Relaxed surfaces of Cd4ZnSe5 (R3m)

Miller indices refer to the conventional cell with roughly a = 4.3 Å, c = 53.1 Å. A slab's termination, or an adsorbate's site, needn't be the most stable one. Unless it was free, the lattice is the bulk crystal's, which may come from another functional.

A (11-20) slab (20 Cd, 25 Se and 5 Zn atoms), relaxed in r2SCAN+rVV10:
50
Lattice="7.3432 0 0 2.4477 17.4467 0 0 0 22.8592" pbc="T T F"
Se 7.37 2.691 6.928
Se 7.396 12.955 6.892
Se 4.928 16.532 6.895
Se 2.492 9.292 6.964
Se 4.837 6.239 7.343
Cd 0.267 0.214 7.6
Cd 7.645 10.488 7.6
Cd 5.168 14.061 7.585
Cd 5.152 3.713 7.72
Zn 2.679 7.119 7.913
Cd 8.462 13.781 9.145
Cd 1.08 3.487 9.206
Cd 3.588 10.208 9.166
Cd 5.978 17.29 9.179
Se 3.527 2.496 9.319
Se 6.077 9.353 9.324
Se 3.598 12.86 9.266
Se 8.482 16.438 9.263
Se 1.092 6.144 9.442
Zn 6.013 6.9 9.368
Se 7.245 2.57 11.43
Cd 4.759 3.492 11.43
Se 4.799 6.161 11.43
Zn 2.376 6.898 11.43
Se 2.443 9.358 11.43
Cd 7.317 10.318 11.43
Se 7.329 12.963 11.43
Cd 4.803 13.774 11.43
Se 4.82 16.431 11.43
Cd 9.675 17.358 11.43
Se 1.092 6.144 13.417
Se 3.527 2.496 13.54
Zn 6.013 6.9 13.491
Se 6.077 9.353 13.535
Se 3.598 12.86 13.593
Se 8.482 16.438 13.597
Cd 1.08 3.487 13.653
Cd 3.588 10.208 13.693
Cd 8.462 13.781 13.714
Cd 5.978 17.29 13.68
Zn 2.679 7.119 14.946
Cd 5.152 3.713 15.139
Cd 0.267 0.214 15.259
Cd 7.645 10.488 15.259
Cd 5.168 14.061 15.275
Se 4.837 6.239 15.516
Se 7.37 2.691 15.931
Se 2.492 9.292 15.895
Se 7.396 12.955 15.967
Se 4.928 16.532 15.965

A (11-23) slab (20 Cd, 25 Se and 5 Zn atoms), relaxed in r2SCAN+rVV10 with the first 18 atoms held:
50
Lattice="7.3432 0 0 -1.2239 17.575 0 0 0 24.5831" pbc="T T F"
Se 4.895 15.869 10.533
Cd 2.448 16.812 10.648
Se 3.672 1.849 10.965
Cd 1.224 2.797 11.08
Se 1.224 5.418 11.399
Zn 6.119 6.093 11.481
Se 6.119 8.515 11.775
Cd 3.672 9.447 11.888
Se 3.672 12.059 12.205
Cd 1.224 13.002 12.32
Se 1.224 15.614 12.637
Cd 6.119 16.557 12.752
Se 0 1.593 13.069
Cd 4.895 2.541 13.184
Se 4.895 5.162 13.503
Zn 2.448 5.837 13.585
Se 2.448 8.259 13.879
Cd 0 9.191 13.992
Se 1.145 5.606 7.413
Se 6.207 9.048 7.356
Se 3.788 12.666 7.755
Zn 6.573 6.763 7.983
Cd 4.011 10.114 8.142
Se 1.413 16.224 8.291
Cd 1.579 13.679 8.605
Se 0.251 2.198 8.677
Cd -0.826 17.25 9.033
Zn 2.328 6.297 9.292
Cd 5.359 3.147 9.404
Se 4.83 5.68 9.427
Cd -0.028 9.655 9.63
Se 2.442 8.76 9.692
Se -0.019 12.289 10.114
Cd 4.855 13.231 10.071
Se -0.002 11.833 14.351
Cd 4.833 12.671 14.518
Se 4.951 15.367 14.826
Cd 2.398 16.087 14.921
Se 3.453 1.229 15.038
Zn 6.502 6.02 15.093
Cd 1.038 2.482 15.356
Se 1.282 5.022 15.585
Cd 4.04 9.227 15.664
Se 6.292 8.105 16.185
Cd 1.608 12.698 16.164
Cd 5.38 1.186 16.549
Cd -0.69 16.233 16.582
Se 3.852 11.59 16.708
Se 1.504 15.095 17.186
Se 0.255 1.087 17.563
